Relaxed surfaces of IrNi2 (Immm)

Miller indices refer to the conventional cell with roughly a = 2.6 Å, b = 7.6 Å, c = 3.6 Å. A slab's termination, or an adsorbate's site, needn't be the most stable one. Unless it was free, the lattice is the bulk crystal's, which may come from another functional.

A (101) slab (5 Ir and 10 Ni atoms, net moment 12.6 μB), relaxed in r2SCAN:
15
Lattice="4.4202 0 0 -2.1698 3.851 0 0 0 22.7784" pbc="T T F"
Ni 2.241 1.294 7.198
Ni 0.027 2.588 7.198
Ir 2.247 3.845 7.203
Ni 2.962 0.042 9.287
Ir 0.769 1.317 9.256
Ni -1.418 2.601 9.287
Ni 1.506 0.062 11.389
Ni -0.686 1.342 11.389
Ir 1.535 2.627 11.389
Ir 0.051 0.087 13.522
Ni 2.279 1.362 13.492
Ni 0.068 2.654 13.492
Ni 2.999 0.11 15.58
Ir 0.824 1.41 15.575
Ni -1.377 2.667 15.58

A (010) slab (4 Ir and 8 Ni atoms, net moment 9.5 μB), relaxed in r2SCAN:
12
Lattice="2.6051 0 0 0 3.6204 0 0 0 28.3168" pbc="T T F"
Ni 0 0 7.285
Ir 1.303 1.81 8.413
Ni 0 0 9.737
Ni 1.303 1.81 10.978
Ir 0 0 12.25
Ni 1.303 1.81 13.52
Ni 0 0 14.797
Ir 1.303 1.81 16.067
Ni 0 0 17.339
Ni 1.303 1.81 18.58
Ir 0 0 19.904
Ni 1.303 1.81 21.032

A (130) slab (6 Ir and 12 Ni atoms, net moment 15.2 μB), relaxed in r2SCAN:
18
Lattice="3.6204 0 0 -1.8102 5.4621 0 0 0 23.4235" pbc="T T F"
Ni 1.81 0.013 7.245
Ir 0 1.906 7.196
Ni 1.81 3.579 7.291
Ir 1.81 5.459 8.929
Ni 1.81 1.802 8.991
Ni 0 3.631 9
Ni 0 1.764 10.81
Ir 1.81 3.603 10.81
Ni 0 5.416 10.801
Ir 1.81 1.73 12.613
Ni 0 3.569 12.614
Ni 1.81 5.379 12.623
Ni 0 1.702 14.423
Ni 1.81 3.531 14.433
Ir 0 5.336 14.495
Ni 1.81 1.754 16.133
Ir 0 3.427 16.227
Ni 1.81 5.32 16.178

A (211) slab (9 Ir and 18 Ni atoms, net moment 22.9 μB), relaxed in r2SCAN:
27
Lattice="4.4202 0 0 0.6871 6.7291 0 0 0 24.8074" pbc="T T F"
Ni 2.867 5.613 7.402
Ir 4.415 0.019 7.645
Ni 2.185 1.279 8.03
Ni 4.401 2.436 8.399
Ir 2.184 3.648 8.731
Ni 4.377 4.852 9.17
Ni 2.135 6.106 9.621
Ir 3.639 0.597 9.988
Ni 1.41 1.81 10.422
Ni 3.61 3.036 10.779
Ir 1.396 4.242 11.179
Ni 3.592 5.458 11.605
Ni 1.373 6.675 12.013
Ir 2.885 1.165 12.404
Ni 0.663 2.385 12.794
Ni 2.865 3.602 13.202
Ir 0.641 4.818 13.629
Ni 2.847 6.023 14.029
Ni 4.36 0.521 14.385
Ir 2.131 1.734 14.82
Ni 4.322 2.954 15.186
Ni 2.08 4.208 15.638
Ir 4.273 5.412 16.076
Ni 2.055 6.624 16.408
Ni 3.585 1.051 16.778
Ir 1.354 2.312 17.162
Ni 3.589 3.447 17.406

A (071) slab (10 Ir and 20 Ni atoms, net moment 24.2 μB), relaxed in r2SCAN:
30
Lattice="2.6051 0 0 1.3026 13.2337 0 0 0 25.112" pbc="T T F"
Ni 2.605 1.36 7.313
Ir 2.605 12.543 7.941
Ni 2.605 4.895 8.299
Ni 1.303 10.499 8.616
Ir 1.303 2.837 8.86
Ni 2.605 8.424 9.278
Ni 2.605 0.711 9.628
Ir 1.303 6.333 9.883
Ni 2.605 11.848 10.343
Ni 2.605 4.202 10.64
Ir 1.303 9.75 11.008
Ni 1.303 2.085 11.322
Ni 2.605 7.659 11.682
Ir 1.303 13.227 12.062
Ni 1.303 5.582 12.349
Ni 2.605 11.118 12.763
Ir 2.605 3.473 13.05
Ni 1.303 9.042 13.43
Ni 1.303 1.381 13.79
Ir 2.605 6.95 14.104
Ni 1.303 12.498 14.472
Ni 1.303 4.852 14.769
Ir 2.605 10.368 15.229
Ni 2.605 2.756 15.484
Ni 1.303 8.277 15.835
Ir 1.303 0.63 16.252
Ni 2.605 6.201 16.496
Ni 1.303 11.805 16.813
Ir 1.303 4.158 17.171
Ni 2.605 2.106 17.799

A (231) slab (10 Ir and 20 Ni atoms, net moment 26.1 μB), relaxed in r2SCAN:
30
Lattice="4.4202 0 0 2.1977 7.3747 0 0 0 24.2594" pbc="T T F"
Ir 1.521 3.121 7.274
Ni 5.156 5.627 7.327
Ni 2.22 0.719 7.38
Ir 0.027 0 8.179
Ni 3.694 2.503 8.235
Ni 2.91 4.931 8.268
Ni 1.453 1.835 9.413
Ir 5.099 4.283 9.381
Ni 4.368 6.722 9.41
Ir 3.671 1.14 10.432
Ni 2.902 3.629 10.494
Ni 2.164 6.083 10.47
Ni 1.428 0.489 11.579
Ni 5.108 2.95 11.588
Ir 4.359 5.421 11.599
Ir 2.893 2.288 12.66
Ni 2.145 4.759 12.672
Ni 5.824 7.22 12.681
Ni 0.668 1.626 13.789
Ni 4.35 4.08 13.765
Ir 3.582 6.569 13.827
Ni 2.884 0.987 14.849
Ni 5.799 5.874 14.846
Ir 2.154 3.426 14.878
Ni 4.343 2.778 15.991
Ni 3.558 5.206 16.024
Ir 0.608 0.335 16.081
Ni 2.097 2.082 16.932
Ni 5.033 6.99 16.88
Ir 5.732 4.588 16.986

A (051) slab (8 Ir and 16 Ni atoms, net moment 19.5 μB), relaxed in r2SCAN:
24
Lattice="2.6051 0 0 1.3026 9.8228 0 0 0 25.1073" pbc="T T F"
Ni 2.605 1.874 7.293
Ir 2.605 9.586 7.695
Ni 1.303 7.474 8.147
Ni 2.605 5.328 8.592
Ir 1.303 3.191 8.98
Ni 2.605 0.986 9.52
Ni 2.605 8.639 10
Ir 1.303 6.475 10.445
Ni 2.605 4.318 10.912
Ni 1.303 2.164 11.355
Ir 2.605 0.003 11.862
Ni 2.605 7.66 12.318
Ni 1.303 5.499 12.789
Ir 2.605 3.333 13.245
Ni 1.303 1.172 13.752
Ni 1.303 8.841 14.196
Ir 2.605 6.683 14.662
Ni 1.303 4.519 15.107
Ni 2.605 2.35 15.587
Ir 1.303 0.145 16.128
Ni 1.303 7.831 16.515
Ni 2.605 5.685 16.96
Ir 1.303 3.573 17.413
Ni 2.605 1.462 17.814

A (053) slab (11 Ir and 22 Ni atoms, net moment 26.3 μB), relaxed in r2SCAN:
33
Lattice="2.6051 0 0 1.3026 14.5946 0 0 0 25.0472" pbc="T T F"
Ni 2.605 2.065 7.345
Ir 1.303 4.126 7.863
Ni 2.605 12.526 8.272
Ni 2.605 6.243 8.457
Ir 1.303 14.589 8.711
Ni 1.303 8.357 9.074
Ni 1.303 2.129 9.421
Ir 2.605 10.453 9.617
Ni 2.605 4.252 10.037
Ni 1.303 12.584 10.343
Ir 1.303 6.381 10.624
Ni 1.303 0.131 10.94
Ni 2.605 8.487 11.244
Ir 2.605 2.246 11.609
Ni 1.303 10.602 11.851
Ni 1.303 4.371 12.213
Ir 2.605 12.723 12.524
Ni 2.605 6.481 12.835
Ni 2.605 0.25 13.196
Ir 1.303 8.606 13.438
Ni 1.303 2.365 13.803
Ni 2.605 10.721 14.107
Ir 2.605 4.471 14.423
Ni 1.303 12.863 14.704
Ni 1.303 6.6 15.01
Ir 1.303 0.4 15.43
Ni 2.605 8.723 15.626
Ni 2.605 2.495 15.973
Ir 1.303 10.858 16.336
Ni 1.303 4.61 16.591
Ni 2.605 12.921 16.775
Ir 2.605 6.726 17.184
Ni 1.303 8.787 17.702

A (123) slab (10 Ir and 20 Ni atoms, net moment 23.8 μB), relaxed in r2SCAN:
30
Lattice="4.4202 0 0 -0.6344 7.7367 0 0 0 25.1954" pbc="T T F"
Ni 2.23 0.992 7.384
Ir 4.411 0.021 7.977
Ni 3.008 3.251 8.349
Ni 1.55 6.647 8.599
Ir 0.778 2.254 8.91
Ni 3.746 5.603 9.252
Ni 2.973 1.182 9.678
Ir 1.514 4.525 9.857
Ni 0.769 0.11 10.369
Ni 3.745 3.482 10.675
Ir 2.321 6.755 11.031
Ni 1.518 2.383 11.375
Ni 0.09 5.7 11.722
Ir 3.71 1.291 12.078
Ni 2.258 4.603 12.387
Ni 1.5 0.227 12.808
Ir 0.048 3.54 13.118
Ni 3.034 6.867 13.474
Ni 2.24 2.447 13.82
Ir 0.803 5.812 14.165
Ni 0.013 1.348 14.521
Ni 2.989 4.721 14.826
Ir 2.244 0.306 15.339
Ni 0.784 3.648 15.517
Ni 3.797 6.964 15.943
Ir 2.979 2.577 16.285
Ni 1.573 5.92 16.597
Ni 0.75 1.579 16.846
Ir 3.768 4.809 17.218
Ni 1.528 3.839 17.812

A (112) slab (8 Ir and 16 Ni atoms, net moment 19.9 μB), relaxed in r2SCAN:
24
Lattice="4.4202 0 0 -1.4021 5.5808 0 0 0 25.5061" pbc="T T F"
Ni 2.235 1.072 7.323
Ir 3.016 5.563 7.753
Ni 0.787 4.384 8.159
Ni 2.991 3.221 8.612
Ir 0.759 2.046 9.027
Ni 2.971 0.869 9.633
Ni -0.639 5.22 10.114
Ir 1.546 4.026 10.552
Ni -0.679 2.856 11.058
Ni 1.51 1.669 11.53
Ir 3.708 0.472 12.021
Ni 0.085 4.865 12.51
Ni 2.271 3.673 12.996
Ir 0.05 2.485 13.485
Ni 2.248 1.288 13.976
Ni 0.017 0.101 14.448
Ir 0.81 4.512 14.954
Ni 2.995 3.318 15.392
Ni 0.786 2.088 15.873
Ir 2.999 0.911 16.479
Ni -0.635 5.317 16.895
Ni 1.568 4.154 17.347
Ir -0.66 2.975 17.753
Ni 1.523 1.885 18.183
